Relaxed crystal structures

Hf3SeS (I4mm), relaxed in r2SCAN+rVV10:
{"group": "I4mm", "cell": {"a": 3.504, "c": 16.132}, "sites": [["S", "2a", 0, 0, 0], ["Hf", "2a", 0, 0, 0.5485], ["Hf", "2a", 0, 0, 0.1655], ["Hf", "2a", 0, 0, 0.7765], ["Se", "2a", 0, 0, 0.3442]]}

Ta17Se3S4 (P4mm), relaxed in r2SCAN+rVV10:
{"group": "P4mm", "cell": {"a": 6.645, "c": 9.622}, "sites": [["S", "4d", 0.2465, 0.2465, 0], ["Ta", "1a", 0, 0, 0.1041], ["Ta", "1b", 0.5, 0.5, 0.1061], ["Ta", "2c", 0.5, 0, 0.1025], ["Ta", "4d", 0.2518, 0.2518, 0.2793], ["Ta", "1a", 0, 0, 0.4398], ["Ta", "1b", 0.5, 0.5, 0.4438], ["Ta", "2c", 0.5, 0, 0.44], ["Ta", "4d", 0.2472, 0.2472, 0.6135], ["Ta", "1a", 0, 0, 0.7734], ["Se", "1b", 0.5, 0.5, 0.7406], ["Se", "2c", 0.5, 0, 0.7421]]}

Ta11Se2S3 (P21/m), relaxed in r2SCAN+rVV10:
{"group": "P2_1/m", "cell": {"a": 17.117, "b": 3.317, "c": 9.881, "beta": 99.71}, "sites": [["Ta", "2e", 0.0468, 0.25, 0.9181], ["Ta", "2e", 0.9711, 0.25, 0.6049], ["Ta", "2e", 0.9003, 0.25, 0.2827], ["Ta", "2e", 0.784, 0.25, 0.6752], ["Ta", "2e", 0.5987, 0.25, 0.7361], ["Ta", "2e", 0.4117, 0.25, 0.7879], ["Ta", "2e", 0.225, 0.25, 0.8536], ["Ta", "2e", 0.7174, 0.25, 0.3479], ["Ta", "2e", 0.5306, 0.25, 0.4096], ["Ta", "2e", 0.3433, 0.25, 0.4653], ["Ta", "2e", 0.1571, 0.25, 0.5233], ["Se", "2e", 0.9172, 0.75, 0.7751], ["S", "2e", 0.7115, 0.75, 0.8002], ["S", "2e", 0.5223, 0.75, 0.8577], ["Se", "2e", 0.3426, 0.75, 0.9395], ["S", "2e", 0.1557, 0.75, 0.9873]]}

Ta6SeS2 (Pmmn), relaxed in r2SCAN+rVV10:
{"group": "Pmmn", "origin": 2, "cell": {"a": 9.974, "b": 3.332, "c": 9.56}, "sites": [["Se", "2a", 0.25, 0.25, 0.1212], ["S", "4f", 0.5837, 0.25, 0.1399], ["Ta", "2a", 0.25, 0.25, 0.7588], ["Ta", "4f", 0.5787, 0.25, 0.7548], ["Ta", "2a", 0.25, 0.25, 0.4187], ["Ta", "4f", 0.5845, 0.25, 0.4201]]}

Ta11Se2S3 (C2/m), relaxed in r2SCAN+rVV10:
{"group": "C2/m", "cell": {"a": 36.79, "b": 3.318, "c": 10.105, "beta": 114.13}, "sites": [["Ta", "4i", 0.0247, 0, 0.1672], ["Ta", "4i", 0.1084, 0, 0.199], ["Ta", "4i", 0.2011, 0, 0.2225], ["Ta", "4i", 0.2941, 0, 0.2552], ["Ta", "4i", 0.3899, 0, 0.2909], ["Ta", "4i", 0.4845, 0, 0.3112], ["Ta", "4i", 0.5805, 0, 0.3682], ["Ta", "4i", 0.6727, 0, 0.3947], ["Ta", "4i", 0.7652, 0, 0.4236], ["Ta", "4i", 0.8582, 0, 0.4511], ["Ta", "4i", 0.9549, 0, 0.4913], ["Se", "4i", 0.543, 0, -0.0008], ["S", "4i", 0.6444, 0, 0.106], ["S", "4i", 0.7385, 0, 0.1339], ["Se", "4i", 0.8307, 0, 0.1432], ["S", "4i", 0.9264, 0, 0.2076]]}

Ta11SeS4 (C2/m), no spin, relaxed in r2SCAN+rVV10:
{"group": "C2/m", "cell": {"a": 36.767, "b": 3.301, "c": 9.983, "beta": 114.41}, "sites": [["Ta", "4i", 0.0245, 0, 0.1596], ["Ta", "4i", 0.1061, 0, 0.1891], ["Ta", "4i", 0.1999, 0, 0.2171], ["Ta", "4i", 0.2939, 0, 0.2532], ["Ta", "4i", 0.3902, 0, 0.2868], ["Ta", "4i", 0.4842, 0, 0.3056], ["Ta", "4i", 0.5804, 0, 0.3671], ["Ta", "4i", 0.6719, 0, 0.3911], ["Ta", "4i", 0.7652, 0, 0.4234], ["Ta", "4i", 0.8584, 0, 0.4513], ["Ta", "4i", 0.9551, 0, 0.4903], ["S", "4i", 0.5401, 0, -0.0053], ["S", "4i", 0.6428, 0, 0.0983], ["S", "4i", 0.738, 0, 0.1306], ["Se", "4i", 0.8306, 0, 0.1405], ["S", "4i", 0.9264, 0, 0.2005]]}

Ta17Se3S4 (C2/m), relaxed in r2SCAN+rVV10:
{"group": "C2/m", "cell": {"a": 50.171, "b": 3.326, "c": 13.819, "beta": 132.57}, "sites": [["Ta", "4i", 0.0259, 0, 0.1538], ["Ta", "4i", 0.9647, 0, 0.1657], ["Ta", "4i", 0.9036, 0, 0.1863], ["Ta", "4i", 0.8439, 0, 0.2171], ["Ta", "4i", 0.7828, 0, 0.2392], ["Ta", "4i", 0.7197, 0, 0.2593], ["Ta", "4i", 0.6553, 0, 0.2746], ["Ta", "4i", 0.5899, 0, 0.2826], ["Ta", "4i", 0.5291, 0, 0.3183], ["Ta", "4i", 0.468, 0, 0.3419], ["Ta", "4i", 0.4072, 0, 0.3688], ["Ta", "4i", 0.3462, 0, 0.3941], ["Ta", "4i", 0.2827, 0, 0.4106], ["Ta", "4i", 0.2191, 0, 0.4295], ["Ta", "4i", 0.1554, 0, 0.4465], ["Ta", "4i", 0.0917, 0, 0.4604], ["Ta", "4i", 0.0306, 0, 0.4885], ["Se", "4i", 0.4702, 0, 0.0154], ["S", "4i", 0.4152, 0, 0.0783], ["S", "4i", 0.3546, 0, 0.1072], ["S", "4i", 0.2934, 0, 0.1307], ["Se", "4i", 0.2274, 0, 0.1296], ["Se", "4i", 0.1643, 0, 0.1491], ["S", "4i", 0.106, 0, 0.1893]]}

Ta17Se3S4 (C2/m), relaxed in r2SCAN:
{"group": "C2/m", "cell": {"a": 50.288, "b": 3.334, "c": 13.975, "beta": 131.94}, "sites": [["Ta", "4i", 0.0273, 0, 0.1578], ["Ta", "4i", 0.9656, 0, 0.171], ["Ta", "4i", 0.9055, 0, 0.1951], ["Ta", "4i", 0.8462, 0, 0.2264], ["Ta", "4i", 0.7847, 0, 0.2467], ["Ta", "4i", 0.7211, 0, 0.2652], ["Ta", "4i", 0.656, 0, 0.2783], ["Ta", "4i", 0.5905, 0, 0.2852], ["Ta", "4i", 0.5294, 0, 0.3186], ["Ta", "4i", 0.4686, 0, 0.3449], ["Ta", "4i", 0.4082, 0, 0.3736], ["Ta", "4i", 0.3471, 0, 0.3985], ["Ta", "4i", 0.2833, 0, 0.4135], ["Ta", "4i", 0.2193, 0, 0.4303], ["Ta", "4i", 0.1552, 0, 0.4454], ["Ta", "4i", 0.0914, 0, 0.4586], ["Ta", "4i", 0.0303, 0, 0.487], ["Se", "4i", 0.4721, 0, 0.0266], ["S", "4i", 0.4165, 0, 0.0864], ["S", "4i", 0.3565, 0, 0.1159], ["S", "4i", 0.2958, 0, 0.1401], ["Se", "4i", 0.2296, 0, 0.138], ["Se", "4i", 0.1659, 0, 0.1556], ["S", "4i", 0.1067, 0, 0.1927]]}

Ta21Se4S5 (C2/m), relaxed in r2SCAN+rVV10:
{"group": "C2/m", "cell": {"a": 60.774, "b": 3.326, "c": 13.828, "beta": 130.44}, "sites": [["Ta", "4i", 0.0245, 0, 0.1567], ["Ta", "4i", 0.9745, -0.5, 0.0065], ["Ta", "4i", 0.8765, -0.5, 0.0403], ["Ta", "4i", 0.8762, 0, 0.2115], ["Ta", "4i", 0.827, -0.5, 0.0612], ["Ta", "4i", 0.7231, -0.5, 0.0826], ["Ta", "4i", 0.7237, 0, 0.2564], ["Ta", "4i", 0.6744, -0.5, 0.107], ["Ta", "4i", 0.5771, -0.5, 0.1427], ["Ta", "4i", 0.5743, 0, 0.3087], ["Ta", "4i", 0.5233, 0, 0.3195], ["Ta", "4i", 0.4719, -0.5, 0.1672], ["Ta", "4i", 0.4282, 0, 0.3574], ["Ta", "4i", 0.3769, 0, 0.3769], ["Ta", "4i", 0.3257, -0.5, 0.2293], ["Ta", "4i", 0.2746, 0, 0.4046], ["Ta", "4i", 0.2254, 0, 0.4253], ["Ta", "4i", 0.1744, -0.5, 0.2768], ["Ta", "4i", 0.1248, 0, 0.4566], ["Ta", "4i", 0.0734, 0, 0.4744], ["Ta", "4i", 0.0208, 0, 0.4692], ["Se", "4i", 0.4763, 0, 0.3432], ["S", "4i", 0.4323, 0, 0.0203], ["S", "4i", 0.4157, -0.5, 0.1885], ["S", "4i", 0.3348, 0, 0.3895], ["S", "4i", 0.2853, 0, 0.0768], ["Se", "4i", 0.2677, -0.5, 0.2366], ["Se", "4i", 0.1812, 0, 0.4445], ["Se", "4i", 0.1304, 0, 0.1273], ["S", "4i", 0.1162, -0.5, 0.2962]]}

Ta17Se3S4 (P4/nmm), relaxed in r2SCAN+rVV10:
{"group": "P4/nmm", "origin": 2, "cell": {"a": 3.327, "c": 77.089}, "sites": [["Ta", "2c", 0.25, 0.25, 0.0108], ["Ta", "2c", 0.25, 0.25, 0.9686], ["Ta", "2c", 0.25, 0.25, 0.0528], ["Se", "2c", 0.25, 0.25, 0.9312], ["S", "2c", 0.25, 0.25, 0.1023], ["Ta", "2c", 0.25, 0.25, 0.8853], ["Ta", "2c", 0.25, 0.25, 0.1367], ["Ta", "2c", 0.25, 0.25, 0.8434], ["Ta", "2c", 0.25, 0.25, 0.1786], ["S", "2c", 0.25, 0.25, 0.809], ["Se", "2c", 0.25, 0.25, 0.2245], ["Ta", "2c", 0.25, 0.25, 0.7595], ["Ta", "2c", 0.25, 0.25, 0.2619], ["Ta", "2c", 0.25, 0.25, 0.7175], ["Ta", "2c", 0.25, 0.25, 0.3041], ["Ta", "2c", 0.25, 0.25, 0.6753], ["Ta", "2c", 0.25, 0.25, 0.3461], ["Se", "2c", 0.25, 0.25, 0.6379], ["S", "2c", 0.25, 0.25, 0.3956], ["Ta", "2c", 0.25, 0.25, 0.5919], ["Ta", "2c", 0.25, 0.25, 0.4301], ["Ta", "2c", 0.25, 0.25, 0.5499], ["Ta", "2c", 0.25, 0.25, 0.4722], ["S", "2c", 0.25, 0.25, 0.5153]]}
